Relaxed crystal structures

HoCdMnScO6 (F-43m), relaxed in r2SCAN+U:
{"group": "F-43m", "cell": {"a": 7.684}, "sites": [["Ho", "4a", 0, 0, 0], ["Cd", "4b", 0.5, 0.5, 0.5], ["Mn", "4c", 0.25, 0.25, 0.25], ["Sc", "4d", 0.75, 0.75, 0.75], ["O", "24g", 0.0103, 0.25, 0.25]]}

HoCdMnScO6 (P21), relaxed in r2SCAN+U:
{"group": "P2_1", "cell": {"a": 5.317, "b": 5.472, "c": 7.68, "beta": 90.08}, "sites": [["Ho", "2a", 0.7342, 0.068, -0.001], ["Cd", "2a", 0.7547, 0.9675, 0.5004], ["Mn", "2a", 0.2472, 0.0061, 0.7554], ["Sc", "2a", 0.7518, 0.5093, 0.7376], ["O", "2a", 0.8549, 0.4707, 0.0064], ["O", "2a", 0.6584, 0.5537, 0.4807], ["O", "2a", 0.4419, 0.2876, 0.8178], ["O", "2a", 0.081, 0.7016, 0.7109], ["O", "2a", 0.4657, 0.3077, 0.1865], ["O", "2a", 0.0565, 0.6776, 0.284]]}

HoCdMnScO6 (R3), relaxed in r2SCAN+U:
{"group": "R3", "cell": {"a": 5.315, "c": 14.713}, "sites": [["Cd", "3a", 0, 0, 0.366], ["Mn", "3a", 0, 0, 0.1494], ["Ho", "3a", 0, 0, 0.6346], ["Sc", "3a", 0, 0, 0.8428], ["O", "9b", 0.2886, 0.0013, 0.2304], ["O", "9b", 0.6645, 0.9369, 0.7467]]}

HoCdMnScO6 (Pc), relaxed in r2SCAN+U:
{"group": "Pn", "cell": {"a": 5.3, "b": 5.52, "c": 7.634, "beta": 90.28}, "sites": [["Ho", "2a", 0.982, 0.817, 0.25], ["Cd", "2a", 0.0116, 0.7037, 0.75], ["Mn", "2a", 0.4998, 0.7471, 0.0008], ["Sc", "2a", -0.0004, 0.2646, 0.0006], ["O", "2a", 0.0989, 0.2121, 0.2633], ["O", "2a", 0.8891, 0.2876, 0.7384], ["O", "2a", 0.6909, 0.0353, 0.0548], ["O", "2a", 0.3237, 0.4568, 0.9412], ["O", "2a", 0.7137, 0.0534, 0.4502], ["O", "2a", 0.2948, 0.4312, 0.5564]]}

HoCdMnScO6 (P21/c), relaxed in r2SCAN+U:
{"group": "P2_1/c", "cell": {"a": 5.35, "b": 5.473, "c": 15.368, "beta": 89.83}, "sites": [["Ho", "4e", 0.7356, 0.8038, 0.2491], ["Cd", "4e", 0.7462, 0.7759, -0.0037], ["Mn", "4e", 0.2486, 0.7408, 0.1281], ["Sc", "4e", 0.7532, 0.2527, 0.1194], ["O", "4e", 0.8536, 0.2074, 0.2529], ["O", "4e", 0.6626, 0.2346, 0.9905], ["O", "4e", 0.4435, 0.0228, 0.1576], ["O", "4e", 0.083, 0.4354, 0.1084], ["O", "4e", 0.4658, 0.043, 0.3426], ["O", "4e", 0.0519, 0.4148, 0.3901]]}

HoCdMnScO6 (P-1), relaxed in r2SCAN+U:
{"group": "P-1", "cell": {"a": 5.319, "b": 5.497, "c": 7.643, "alpha": 90.81, "beta": 90.21, "gamma": 89.75}, "sites": [["Ho", "2i", 0.9855, 0.0616, 0.2495], ["Cd", "2i", 0.5097, 0.5464, 0.2513], ["Mn", "1d", 0.5, 0, 0], ["Mn", "1g", 0, 0.5, 0.5], ["Sc", "1c", 0, 0.5, 0], ["Sc", "1f", 0.5, 0, 0.5], ["O", "2i", 0.1005, 0.465, 0.2623], ["O", "2i", 0.3983, 0.9543, 0.2374], ["O", "2i", 0.694, 0.2799, 0.0657], ["O", "2i", 0.8271, 0.7999, 0.4539], ["O", "2i", 0.7179, 0.3034, 0.4393], ["O", "2i", 0.8016, 0.8207, 0.04]]}

HoCdMnScO6 (P-1), relaxed in r2SCAN+U:
{"group": "P-1", "cell": {"a": 7.683, "b": 7.619, "c": 7.635, "alpha": 90.13, "beta": 90.15, "gamma": 92.09}, "sites": [["Ho", "2i", 0.9561, 0.0205, 0.2506], ["Ho", "2i", 0.9792, 0.5446, 0.2517], ["Cd", "2i", 0.4795, 0.5213, 0.2477], ["Cd", "2i", 0.4803, 0.0236, 0.2491], ["Mn", "2i", 0.2457, 0.2467, 0.001], ["Mn", "2i", 0.752, 0.255, 0.4959], ["Sc", "2i", 0.7363, 0.2557, -0.0003], ["Sc", "2i", 0.2632, 0.2485, 0.4918], ["O", "2i", 0.8288, 0.2885, 0.2584], ["O", "2i", 0.314, 0.7709, 0.2657], ["O", "2i", 0.7266, 0.6888, 0.2398], ["O", "2i", 0.2098, 0.1733, 0.2363], ["O", "2i", 0.1831, 0.4836, 0.0455], ["O", "2i", 0.7091, 0.9899, 0.0625], ["O", "2i", 0.0103, 0.8038, 0.4458], ["O", "2i", 0.5191, 0.3027, 0.4392], ["O", "2i", 0.1847, 0.5056, 0.4607], ["O", "2i", 0.7102, 0.0136, 0.4405], ["O", "2i", 0.9964, 0.8038, 0.0548], ["O", "2i", 0.4818, 0.2995, 0.0501]]}

HoCdMnScO6 (P-1), relaxed in r2SCAN+U:
{"group": "P-1", "cell": {"a": 5.319, "b": 5.485, "c": 15.388, "alpha": 89.26, "beta": 90.08, "gamma": 89.98}, "sites": [["Ho", "2i", 0.9816, 0.0542, 0.1297], ["Ho", "2i", 0.5136, 0.558, 0.1294], ["Cd", "2i", 0.0088, 0.9553, 0.3833], ["Cd", "2i", 0.4928, 0.459, 0.3818], ["Mn", "1d", 0.5, 0, 0], ["Sc", "1c", 0, 0.5, 0], ["Mn", "1f", 0.5, 0, 0.5], ["Sc", "1g", 0, 0.5, 0.5], ["Mn", "2i", 0.0009, 0.4893, 0.25], ["Sc", "2i", 0.4964, -0.0044, 0.2589], ["O", "2i", 0.1064, 0.4557, 0.1272], ["O", "2i", 0.3911, 0.9597, 0.1177], ["O", "2i", 0.6843, 0.2883, 0.0291], ["O", "2i", 0.8028, 0.7705, 0.2142], ["O", "2i", 0.714, 0.291, 0.2154], ["O", "2i", 0.7889, 0.8091, 0.0284], ["O", "2i", 0.9061, 0.5349, 0.3641], ["O", "2i", 0.5984, 0.0445, 0.3813], ["O", "2i", 0.3097, 0.7189, 0.4712], ["O", "2i", 0.162, 0.1796, 0.2676], ["O", "2i", 0.3076, 0.6579, 0.2645], ["O", "2i", 0.2156, 0.1965, 0.4762]]}

HoCdMnScO6 (Pm), relaxed in r2SCAN+U:
{"group": "Pm", "cell": {"a": 5.486, "b": 7.673, "c": 5.337, "beta": 89.82}, "sites": [["Ho", "1a", 0.068, 0, 0.734], ["Ho", "1a", 0.5711, 0, 0.2678], ["Cd", "1b", 0.9649, 0.5, 0.7492], ["Cd", "1b", 0.4705, 0.5, 0.2394], ["Mn", "2c", 0.5054, 0.2499, 0.7472], ["Sc", "2c", 0.0124, 0.2562, 0.2411], ["O", "1a", 0.4701, 0, 0.8565], ["O", "1a", 0.9702, 0, 0.1384], ["O", "1b", 0.5551, 0.5, 0.6517], ["O", "1b", 0.0678, 0.5, 0.3478], ["O", "2c", 0.3118, 0.1831, 0.4635], ["O", "2c", 0.6776, 0.2885, 0.0468], ["O", "2c", 0.7862, 0.1859, 0.5546], ["O", "2c", 0.2047, 0.2874, 0.9106]]}

HoCdMnScO6 (P4/nmm), relaxed in r2SCAN+U:
{"group": "P4/nmm", "origin": 2, "cell": {"a": 5.415, "c": 7.744}, "sites": [["Ho", "2a", 0.75, 0.25, 0], ["Cd", "2b", 0.75, 0.25, 0.5], ["Mn", "2c", 0.25, 0.25, 0.2377], ["Sc", "2c", 0.25, 0.25, 0.7401], ["O", "2c", 0.25, 0.25, 0.0028], ["O", "2c", 0.25, 0.25, 0.4814], ["O", "8j", 0.4904, 0.4904, 0.2252]]}

HoCdMnScO6 (P-1), relaxed in r2SCAN+U:
{"group": "P-1", "cell": {"a": 5.373, "b": 5.44, "c": 7.682, "alpha": 89.57, "beta": 89.7, "gamma": 89.95}, "sites": [["Ho", "2i", 0.2346, 0.2452, 0.0016], ["Cd", "2i", 0.2623, 0.2397, 0.5008], ["Mn", "2i", 0.2329, 0.7484, 0.757], ["Sc", "2i", 0.2635, 0.7493, 0.2603], ["O", "2i", 0.029, 0.0223, 0.8088], ["O", "2i", 0.0755, 0.4186, 0.2836], ["O", "2i", 0.2164, 0.657, 0.9949], ["O", "2i", 0.2642, 0.8332, 0.5187], ["O", "2i", 0.4028, 0.4427, 0.7305], ["O", "2i", 0.4887, 0.0513, 0.1863]]}

HoCdMnScO6 (R3), relaxed in r2SCAN+U:
{"group": "R3", "cell": {"a": 5.38, "c": 13.744}, "sites": [["Mn", "3a", 0, 0, 0.003], ["Sc", "3a", 0, 0, 0.5096], ["Ho", "3a", 0, 0, 0.2845], ["Cd", "3a", 0, 0, 0.7733], ["O", "9b", 0.0741, 0.331, 0.0761], ["O", "9b", 0.9434, 0.6902, 0.9196]]}
